Relaxed structures: R-3m BaTiF6(11-20) on Fddd RuAl2(111)

3 cells of BaTiF6(11-20) on 4 of RuAl2(111), with [1-10-1] along [10-1]; the film is strained by +2.3% and −4.4% in the plane and +0.2% along its normal. The learned potential PET-MAD placed the film on the substrate, for up to three pairs of terminations. DFT then relaxed up to 6 Å on each side of the interface, with the rest of the substrate held and the rest of the film rigid, and the same atoms of each slab alone.

The interface (96 Al, 15 Ba, 90 F, 48 Ru and 15 Ti atoms), relaxed in r2SCAN+rVV10:
264
Lattice="1.1943 4.8304 0 -17.2975 4.8304 0 0 0 53.76" pbc="T T F"
Al -6.563 2.941 6.594
Al -1.94 2.941 6.594
Al -14.614 7.772 6.594
Al -9.991 7.772 6.594
Al -0.628 0.2 7.214
Al -13.303 5.03 7.214
Al -8.68 5.03 7.214
Al -4.057 5.03 7.214
Ru -8.909 2.543 7.643
Ru -4.286 2.543 7.643
Ru 0.337 2.543 7.643
Ru -12.337 7.374 7.643
Ru -15.814 4.467 8.613
Ru -11.191 4.467 8.613
Ru -6.568 4.467 8.613
Ru -1.945 4.467 8.613
Al -6.586 1.862 8.863
Al -1.963 1.862 8.863
Al -14.637 6.693 8.863
Al -10.014 6.693 8.863
Al -13.538 3.951 9.718
Al -8.915 3.951 9.718
Al -4.292 3.951 9.718
Al 0.331 3.951 9.718
Al -4.254 1.378 10.087
Al -16.928 6.208 10.087
Al -12.306 6.208 10.087
Al -7.683 6.208 10.087
Al -11.197 3.358 10.989
Al -6.574 3.358 10.989
Al -1.951 3.358 10.989
Al -14.626 8.188 10.989
Ru -2.001 0.806 11.325
Ru -14.675 5.637 11.325
Ru -10.052 5.637 11.325
Ru -5.429 5.637 11.325
Ru -8.938 2.799 12.219
Ru -4.315 2.799 12.219
Ru 0.308 2.799 12.219
Ru -12.366 7.629 12.219
Al -17.044 5.08 12.509
Al -12.421 5.08 12.509
Al -7.798 5.08 12.509
Al -3.175 5.08 12.509
Al -6.681 2.241 13.428
Al -2.058 2.241 13.428
Al -14.732 7.071 13.428
Al -10.109 7.071 13.428
Al -14.7 4.5 13.765
Al -10.077 4.5 13.765
Al -5.455 4.5 13.765
Al -0.832 4.501 13.765
Al -4.337 1.661 14.684
Al 0.285 1.661 14.684
Al -12.389 6.492 14.684
Al -7.766 6.492 14.684
Ru -12.443 3.942 14.975
Ru -7.82 3.943 14.975
Ru -3.198 3.942 14.975
Ru -15.872 8.773 14.975
Ru -2.08 1.103 15.893
Ru -14.755 5.934 15.893
Ru -10.132 5.934 15.893
Ru -5.509 5.934 15.893
Al -10.186 3.385 16.184
Al -5.564 3.385 16.184
Al -0.941 3.385 16.184
Al -13.615 8.215 16.184
Al -17.121 5.376 17.103
Al -12.498 5.376 17.103
Al -7.875 5.376 17.103
Al -3.252 5.376 17.103
Al -7.843 2.805 17.44
Al -3.22 2.805 17.44
Al -15.895 7.636 17.44
Al -11.272 7.636 17.44
Al -14.777 4.797 18.359
Al -10.155 4.796 18.359
Al -5.532 4.797 18.359
Al -0.909 4.796 18.359
Ru -5.586 2.247 18.65
Ru -0.963 2.247 18.65
Ru -13.638 7.077 18.65
Ru -9.015 7.077 18.65
Ru -12.521 4.239 19.568
Ru -7.897 4.239 19.568
Ru -3.275 4.239 19.568
Ru -15.949 9.069 19.568
Al -3.329 1.689 19.859
Al -16.004 6.519 19.859
Al -11.381 6.519 19.859
Al -6.758 6.519 19.859
Al -10.263 3.68 20.778
Al -5.641 3.68 20.778
Al -1.018 3.68 20.778
Al -13.692 8.511 20.778
Al -0.986 1.11 21.115
Al -13.66 5.94 21.115
Al -9.037 5.94 21.115
Al -4.414 5.94 21.115
Al -7.92 3.101 22.034
Al -3.297 3.101 22.034
Al -15.972 7.931 22.034
Al -11.349 7.932 22.034
Ru -16.026 5.382 22.324
Ru -11.403 5.382 22.324
Ru -6.78 5.382 22.324
Ru -2.157 5.382 22.324
Ru -5.658 2.554 23.214
Ru -1.032 2.551 23.239
Ru -13.711 7.383 23.249
Ru -9.095 7.367 23.219
Al -9.162 4.82 23.537
Al -4.517 4.847 23.565
Al 0.127 4.828 23.56
Al -13.755 4.855 23.603
Al -3.438 1.997 24.447
Al -16.075 6.784 24.444
Al -11.503 6.788 24.422
Al -6.813 6.807 24.426
Al -11.409 4.161 24.825
Al -6.802 4.224 24.754
Al -2.168 4.241 24.793
Al -14.817 9.01 24.87
Al -1.084 1.497 25.68
Al -9.101 6.299 25.657
Al -13.75 6.336 25.842
Al -4.495 6.319 25.755
Ru -9.151 3.711 25.911
Ru -4.549 3.746 25.945
Ru 0.098 3.719 25.992
Ru -12.49 8.531 25.972
Ru -16.077 5.69 26.815
Ru -6.799 5.679 26.787
Ru -2.264 5.684 26.86
Ru -11.37 5.561 27.008
Al -7.023 3.192 27.207
Al -2.436 3.182 27.237
Al -10.356 7.882 27.322
Al -15.24 8.036 27.499
Al -1.366 0.401 27.944
Al -8.956 5.202 27.927
Al -13.999 4.987 28.085
Al -4.632 5.178 28.124
F -10.933 3.122 29.057
F -13.395 6.32 29.152
F -0.584 1.02 29.449
Ti -11.472 5.067 29.447
F -15.483 8.191 29.459
F -4.695 3.879 29.555
F -13.329 4.078 29.571
F -9.334 5.094 29.68
F -4.984 6.218 29.68
F -0.661 3.976 30.552
F -11.289 6.531 30.593
Ti 1.073 4.591 30.942
F -6.992 4.675 30.862
F -15.604 5.124 31.024
Ba -9.129 2.622 31.134
Ba -2.724 2.358 31.156
Ti -5.152 4.936 31.172
F -11.161 4.119 31.304
F -3.249 5.088 31.307
Ba -13.61 7.331 31.408
F -0.626 1.09 32.156
F -4.981 3.417 32.223
F -16.039 8.096 32.238
F -5.56 6.316 32.297
F -7.962 3.566 33.393
F -1.669 3.583 33.393
F -8.643 6.21 33.399
F -3.48 1.442 33.517
F -14.661 6.192 33.471
F -12.591 8.385 33.469
F -3.856 4.535 34.645
F -14.929 9.265 34.592
F -10.066 4.503 34.705
Ti -8.225 4.857 34.75
F -6.396 5.201 34.669
F -12.504 5.318 34.719
Ba 0.418 2.401 34.764
Ba -5.728 2.45 34.797
Ti -14.323 4.874 34.793
Ti -2.019 4.864 34.766
F -0.172 5.155 34.773
Ba -10.641 7.29 34.92
F -3.471 1.356 36.065
F -7.973 3.536 36.065
F -1.809 3.536 36.065
F -14.605 6.186 36.065
F -8.441 6.186 36.065
F -12.943 8.366 36.065
F -0.388 1.355 37.14
F -11.057 3.536 37.141
F -4.894 3.536 37.141
F -11.521 6.185 37.14
F -5.358 6.185 37.14
F -16.027 8.367 37.141
Ba -2.64 2.447 38.441
F -13.125 4.605 38.442
F -6.961 4.605 38.442
F -0.797 4.605 38.442
Ti -11.289 4.862 38.443
Ti -5.125 4.862 38.443
Ti 1.038 4.862 38.443
F -15.618 5.115 38.444
F -9.454 5.115 38.444
F -3.29 5.115 38.444
Ba -13.774 7.277 38.441
Ba -7.61 7.277 38.441
F -0.389 1.356 39.744
F -11.055 3.536 39.745
F -4.891 3.536 39.745
F -11.523 6.186 39.744
F -5.359 6.186 39.744
F -16.025 8.366 39.745
F -3.47 1.355 40.82
F -7.976 3.536 40.82
F -1.812 3.536 40.82
F -14.603 6.185 40.82
F -8.44 6.185 40.82
F -12.945 8.367 40.82
Ba -5.722 2.447 42.121
Ba 0.442 2.447 42.121
F -16.206 4.605 42.121
F -10.043 4.605 42.121
F -3.879 4.605 42.121
Ti -14.371 4.862 42.123
Ti -8.208 4.862 42.123
Ti -2.044 4.862 42.123
F -12.536 5.115 42.123
F -6.372 5.115 42.123
F -0.208 5.115 42.123
Ba -10.692 7.277 42.121
F -3.506 1.353 43.411
F -7.94 3.537 43.41
F -1.776 3.537 43.41
F -14.64 6.184 43.411
F -8.476 6.184 43.411
F -12.91 8.368 43.41
F -0.475 1.308 44.562
F -10.968 3.594 44.559
F -4.804 3.594 44.559
F -11.609 6.139 44.562
F -5.445 6.139 44.562
F -15.938 8.424 44.559
Ba -2.645 2.449 45.721
Ba -13.779 7.28 45.721
Ba -7.615 7.28 45.721
F -13.108 4.399 45.911
F -6.944 4.399 45.911
F -0.78 4.399 45.911
Ti -11.293 4.864 45.942
Ti -5.129 4.864 45.942
Ti 1.035 4.864 45.942
F -15.641 5.326 45.93
F -9.477 5.326 45.93
F -3.313 5.326 45.93
F -0.635 1.333 47.15
F -10.822 3.561 47.148
F -4.658 3.561 47.148
F -11.768 6.163 47.15
F -5.604 6.163 47.15
F -15.792 8.391 47.148

The strained slab of R-3m BaTiF6(11-20) alone (15 Ba, 90 F and 15 Ti atoms), relaxed in r2SCAN+rVV10:
120
Lattice="1.1943 4.8304 0 -17.2975 4.8304 0 0 0 30.72" pbc="T T F"
F -0.682 1.296 6.66
F -10.875 3.494 6.684
F -4.703 3.5 6.679
F -11.819 6.123 6.658
F -5.65 6.128 6.661
F -15.838 8.329 6.68
F -13.141 4.368 7.929
F -6.977 4.365 7.918
F -0.813 4.367 7.918
Ti -11.324 4.828 7.86
Ti -5.161 4.828 7.859
Ti 1.003 4.828 7.859
F -15.671 5.286 7.858
F -9.507 5.286 7.853
F -3.344 5.288 7.862
Ba -2.678 2.41 8.12
Ba -13.812 7.239 8.12
Ba -7.648 7.239 8.12
F -0.493 1.284 9.236
F -11.62 6.119 9.234
F -5.464 6.113 9.237
F -10.986 3.578 9.261
F -4.828 3.571 9.257
F -15.96 8.403 9.257
F -3.577 1.3 10.406
F -7.963 3.496 10.421
F -1.798 3.497 10.421
F -14.713 6.128 10.405
F -8.55 6.128 10.404
F -12.935 8.324 10.423
Ba -5.757 2.412 11.635
Ba 0.407 2.412 11.635
Ba -10.727 7.243 11.635
F -10.071 4.516 11.722
F -3.907 4.515 11.719
Ti -14.41 4.822 11.725
Ti -8.246 4.822 11.725
Ti -2.081 4.823 11.725
F -12.586 5.14 11.684
F -6.422 5.139 11.687
F -0.257 5.14 11.689
F -15.041 9.346 11.722
F -3.5 1.32 13.002
F -8.002 3.499 13.003
F -1.838 3.5 13.003
F -14.633 6.15 13.002
F -8.469 6.15 13.002
F -12.971 8.33 13.003
F -0.416 1.319 14.077
F -11.086 3.5 14.078
F -4.922 3.5 14.078
F -11.55 6.149 14.077
F -5.386 6.149 14.077
F -16.056 8.33 14.078
Ba -2.669 2.411 15.378
F -13.153 4.568 15.379
F -6.989 4.568 15.379
F -0.825 4.568 15.379
Ti -11.318 4.825 15.38
Ti -5.154 4.825 15.38
Ti 1.01 4.825 15.38
F -15.646 5.079 15.381
F -9.483 5.079 15.381
F -3.319 5.079 15.381
Ba -13.802 7.241 15.378
Ba -7.638 7.241 15.378
F -0.418 1.32 16.681
F -11.084 3.5 16.682
F -4.92 3.5 16.682
F -11.551 6.15 16.681
F -5.387 6.15 16.681
F -16.053 8.33 16.682
F -3.498 1.319 17.757
F -8.004 3.5 17.757
F -1.84 3.5 17.757
F -14.632 6.149 17.757
F -8.468 6.149 17.757
F -12.974 8.33 17.757
Ba -5.751 2.411 19.058
Ba 0.413 2.411 19.058
F -16.235 4.568 19.058
F -10.071 4.568 19.058
F -3.907 4.568 19.058
Ti -14.4 4.825 19.06
Ti -8.236 4.825 19.06
Ti -2.072 4.825 19.06
F -12.565 5.079 19.061
F -6.401 5.079 19.061
F -0.237 5.079 19.061
Ba -10.72 7.241 19.058
F -3.534 1.317 20.348
F -7.969 3.501 20.347
F -1.805 3.501 20.347
F -14.668 6.148 20.348
F -8.504 6.148 20.348
F -12.939 8.331 20.347
F -0.503 1.272 21.499
F -10.996 3.558 21.497
F -4.833 3.558 21.497
F -11.637 6.102 21.499
F -5.473 6.102 21.499
F -15.966 8.388 21.497
Ba -2.674 2.413 22.659
Ba -13.807 7.244 22.659
Ba -7.643 7.244 22.659
F -13.136 4.363 22.849
F -6.972 4.363 22.849
F -0.808 4.363 22.849
Ti -11.322 4.828 22.879
Ti -5.158 4.828 22.879
Ti 1.006 4.828 22.879
F -15.669 5.29 22.867
F -9.505 5.29 22.867
F -3.341 5.29 22.867
F -0.663 1.296 24.087
F -10.85 3.525 24.085
F -4.686 3.525 24.085
F -11.797 6.127 24.087
F -5.633 6.127 24.087
F -15.82 8.355 24.085
